Relaxed surfaces of Pt3Na2P (R-3m)

Miller indices refer to the conventional cell with roughly a = 5.6 Å, c = 11.0 Å. A slab's termination, or an adsorbate's site, needn't be the most stable one. Unless it was free, the lattice is the bulk crystal's, which may come from another functional.

A (0001) slab with H added as an adsorbate (1 H, 8 Na, 4 P and 12 Pt atoms), relaxed in RPBE with the first 13 atoms held:
25
Lattice="5.5808 0 0 0 9.6663 0 0 0 22.483" pbc="T T F"
Na 2.79 1.746 6.449
Na 0 6.386 6.432
P 0 0.015 6.461
Pt 0 1.767 7.959
Pt 1.467 8.819 7.993
Pt 4.114 8.819 7.993
Pt 1.43 4.102 8.212
Pt 4.151 4.102 8.212
Pt 2.79 6.399 8.24
Na 0 6.515 9.309
Na 2.79 1.57 9.486
P 0 3.336 9.943
P 2.79 7.941 10.04
Na 0 0.038 10.489
Na 2.79 4.763 10.673
Pt 0 4.847 11.766
Pt 1.371 7.209 11.778
Pt 4.21 7.209 11.778
Pt 1.323 2.438 11.991
Pt 4.258 2.438 11.991
Pt 2.79 9.537 12.039
H 0 6.401 12.833
P 2.79 1.62 13.534
Na 2.79 4.861 13.544
Na 0 9.594 13.533

A (0001) slab with OH added as an adsorbate (1 H, 8 Na, 1 O, 4 P and 12 Pt atoms), relaxed in RPBE with the first 13 atoms held:
26
Lattice="5.5808 0 0 0 9.6663 0 0 0 22.483" pbc="T T F"
Na 2.79 1.746 6.449
Na 0 6.386 6.432
P 0 0.015 6.461
Pt 0 1.767 7.959
Pt 1.467 8.819 7.993
Pt 4.114 8.819 7.993
Pt 1.43 4.102 8.212
Pt 4.151 4.102 8.212
Pt 2.79 6.399 8.24
Na 0 6.515 9.309
Na 2.79 1.57 9.486
P 0 3.336 9.943
P 2.79 7.941 10.04
Na 0.094 0.072 10.547
Na 2.818 4.796 10.721
Pt 0.032 4.906 11.687
Pt 4.319 7.247 11.696
Pt 1.496 7.29 11.843
Pt 1.389 2.496 12.021
Pt 4.342 2.492 11.976
Pt 2.996 9.6 12.012
P 2.879 1.673 13.526
Na 2.595 5.172 13.743
Na 0.327 9.348 13.778
H 0.302 6.593 14.118
O 1.154 7.065 14.087

A (0001) slab with OH added as an adsorbate (1 H, 8 Na, 1 O, 4 P and 12 Pt atoms), relaxed in RPBE with the first 13 atoms held:
26
Lattice="5.5808 0 0 0 9.6663 0 0 0 22.483" pbc="T T F"
Na 2.79 1.746 6.449
Na 0 6.386 6.432
P 0 0.015 6.461
Pt 0 1.767 7.959
Pt 1.467 8.819 7.993
Pt 4.114 8.819 7.993
Pt 1.43 4.102 8.212
Pt 4.151 4.102 8.212
Pt 2.79 6.399 8.24
Na 0 6.515 9.309
Na 2.79 1.57 9.486
P 0 3.336 9.943
P 2.79 7.941 10.04
Na 0.005 0.051 10.487
Na 2.794 4.775 10.666
Pt 0.011 4.914 11.73
Pt 1.355 7.197 11.761
Pt 4.234 7.198 11.757
Pt 1.312 2.513 12.048
Pt 4.296 2.505 12.011
Pt 2.788 9.453 12.149
P 2.819 1.627 13.397
Na 2.837 5.033 13.515
Na 5.563 9.398 13.499
O 2.896 1.856 15.091
H 1.987 1.922 15.44

A (0001) slab (8 Na, 4 P and 12 Pt atoms), relaxed in RPBE with the first 13 atoms held:
24
Lattice="5.5808 0 0 0 9.6663 0 0 0 22.483" pbc="T T F"
Na 2.79 1.746 6.449
Na 0 6.386 6.432
P 0 0.015 6.461
Pt 0 1.767 7.959
Pt 1.467 8.819 7.993
Pt 4.114 8.819 7.993
Pt 1.43 4.102 8.212
Pt 4.151 4.102 8.212
Pt 2.79 6.399 8.24
Na 0 6.515 9.309
Na 2.79 1.57 9.486
P 0 3.336 9.943
P 2.79 7.941 10.04
Na 0 0.036 10.492
Na 2.792 4.765 10.674
Pt 0.003 4.883 11.745
Pt 1.361 7.19 11.767
Pt 4.223 7.19 11.766
Pt 1.32 2.453 11.979
Pt 4.267 2.453 11.976
Pt 2.791 9.521 12.027
P 2.794 1.621 13.511
Na 2.796 4.904 13.535
Na 0.003 9.55 13.524
